Relaxed surfaces of AlGaPt6 (Fm-3m)

Miller indices refer to the conventional cell with roughly a = 7.8 Å. A slab's termination, or an adsorbate's site, needn't be the most stable one. Unless it was free, the lattice is the bulk crystal's, which may come from another functional.

A (111) slab (3 Al, 3 Ga and 18 Pt atoms), relaxed in r2SCAN with the first 8 atoms held:
24
Lattice="5.5139 0 0 -2.7569 4.7751 0 0 0 25.4751" pbc="T T F"
Pt 1.378 0.796 11.612
Pt 4.135 0.796 11.612
Al 0 3.183 11.612
Pt 2.757 3.183 11.612
Ga 0 0 13.863
Pt 2.757 0 13.863
Pt -1.378 2.388 13.863
Pt 1.378 2.388 13.863
Pt 2.757 0.012 7.13
Pt 1.389 2.382 7.13
Pt 4.125 2.382 7.13
Al 0 0 7.2
Ga 2.757 1.592 9.32
Pt 0 1.594 9.383
Pt -1.377 3.978 9.383
Pt 1.377 3.978 9.383
Pt 0 1.593 16.092
Al 2.757 1.592 16.146
Pt -1.377 3.979 16.092
Pt 1.377 3.979 16.092
Pt 1.394 0.805 18.315
Pt 4.12 0.805 18.315
Pt 2.757 3.166 18.315
Ga 0 3.183 18.363

A (331) slab (6 Al, 6 Ga and 36 Pt atoms), relaxed in r2SCAN with the first 16 atoms held:
48
Lattice="5.5139 0 0 2.7569 12.0172 0 0 0 24.0591" pbc="T T F"
Ga 2.757 0.632 10.688
Pt 5.514 0.632 10.688
Pt 4.135 6.641 10.688
Pt 6.892 6.641 10.688
Pt 1.378 2.846 11.582
Pt 4.135 2.846 11.582
Pt 2.757 8.855 11.582
Al 5.514 8.855 11.582
Pt 2.757 5.06 12.477
Ga 5.514 5.06 12.477
Pt 4.135 11.068 12.477
Pt 6.892 11.068 12.477
Pt 2.757 1.265 13.371
Al 5.514 1.265 13.371
Pt 4.135 7.274 13.371
Pt 6.892 7.274 13.371
Pt 4.105 9.925 7.242
Pt 6.928 9.932 7.243
Pt 2.759 3.826 7.3
Ga 5.512 3.853 7.277
Pt 2.752 0.046 8.008
Pt 4.14 6 8.023
Pt 6.886 5.996 8.023
Al 2.759 11.998 8.124
Ga 2.755 8.103 8.536
Pt 4.158 2.144 8.818
Pt 1.356 2.15 8.82
Pt 5.516 8.205 8.902
Al 2.756 4.442 9.794
Pt 5.512 4.407 9.83
Pt 4.139 10.399 9.85
Pt 6.888 10.401 9.85
Pt 1.376 3.499 14.206
Pt 4.14 3.497 14.205
Ga 2.757 9.488 14.242
Pt 5.516 9.498 14.23
Pt 5.512 5.719 15.179
Pt 4.157 11.757 15.249
Al 2.757 5.764 15.266
Pt 6.87 11.762 15.251
Pt 5.518 1.879 16.009
Ga 2.756 1.871 16.06
Pt 4.136 7.886 16.056
Pt 6.892 7.883 16.056
Al 5.515 10.023 16.711
Pt 1.417 4.065 16.784
Pt 4.091 4.058 16.782
Pt 2.755 10.061 16.766

A (110) slab (4 Al, 4 Ga and 24 Pt atoms), relaxed in r2SCAN with the first 12 atoms held:
32
Lattice="5.5139 0 0 0 7.7978 0 0 0 25.2477" pbc="T T F"
Al 0 0 11.245
Pt 2.757 0 11.245
Ga 0 3.899 11.245
Pt 2.757 3.899 11.245
Pt 1.378 1.949 12.624
Pt 4.135 1.949 12.624
Pt 1.378 5.848 12.624
Pt 4.135 5.848 12.624
Pt 0 0 14.002
Ga 2.757 0 14.002
Pt 0 3.899 14.002
Al 2.757 3.899 14.002
Pt 1.42 1.978 7.322
Pt 4.094 1.978 7.322
Pt 0 3.965 8.458
Ga 2.757 7.736 8.5
Pt 0 7.76 8.525
Al 2.757 3.879 8.602
Pt 1.387 5.839 9.772
Pt 4.126 5.839 9.772
Pt 1.367 1.945 9.934
Pt 4.147 1.945 9.934
Pt 1.39 5.844 15.314
Pt 4.124 5.844 15.314
Pt 1.37 1.94 15.476
Pt 4.144 1.94 15.476
Al 0 7.777 16.646
Ga 0 3.837 16.747
Pt 2.757 3.861 16.723
Pt 2.757 0.066 16.79
Pt 1.337 5.877 17.926
Pt 4.177 5.877 17.926

A (211) slab (7 Al, 7 Ga and 42 Pt atoms), relaxed in r2SCAN with the first 20 atoms held:
56
Lattice="5.5139 0 0 0 13.5061 0 0 0 25.362" pbc="T T F"
Pt 0 2.251 11.089
Ga 2.757 2.251 11.089
Pt 0 9.004 11.089
Al 2.757 9.004 11.089
Pt 1.378 0 11.885
Pt 4.135 0 11.885
Pt 1.378 6.753 11.885
Pt 4.135 6.753 11.885
Al 0 4.502 12.681
Pt 2.757 4.502 12.681
Ga 0 11.255 12.681
Pt 2.757 11.255 12.681
Pt 1.378 2.251 13.477
Pt 4.135 2.251 13.477
Pt 1.378 9.004 13.477
Pt 4.135 9.004 13.477
Pt 0 0 14.273
Al 2.757 0 14.273
Pt 0 6.753 14.273
Ga 2.757 6.753 14.273
Pt 1.376 13.334 7.38
Pt 4.138 13.334 7.38
Pt 0 11.116 7.944
Ga 2.757 11.116 7.891
Pt 0 4.655 8.07
Al 2.757 4.393 8.153
Pt 1.382 2.294 8.596
Pt 4.132 2.294 8.596
Pt 1.43 8.96 8.767
Pt 4.084 8.96 8.767
Ga 0 6.866 9.266
Pt 2.757 6.642 9.356
Al 0 0.068 9.53
Pt 2.757 0.121 9.597
Pt 1.379 11.283 10.296
Pt 4.135 11.283 10.296
Pt 1.378 4.472 10.37
Pt 4.136 4.472 10.37
Pt 1.381 11.283 15.001
Pt 4.133 11.283 15.001
Pt 1.37 4.476 15.062
Pt 4.144 4.476 15.062
Pt 2.757 2.145 15.773
Ga 0 2.131 15.854
Al 0 8.942 15.914
Pt 2.757 9.125 16.024
Pt 1.421 6.83 16.604
Pt 4.093 6.83 16.604
Pt 1.395 13.464 16.724
Pt 4.119 13.464 16.724
Al 2.757 4.616 17.34
Pt 0 11.079 17.29
Ga 2.757 11.332 17.318
Pt 0 4.699 17.432
Pt 1.387 2.502 18.004
Pt 4.127 2.502 18.004
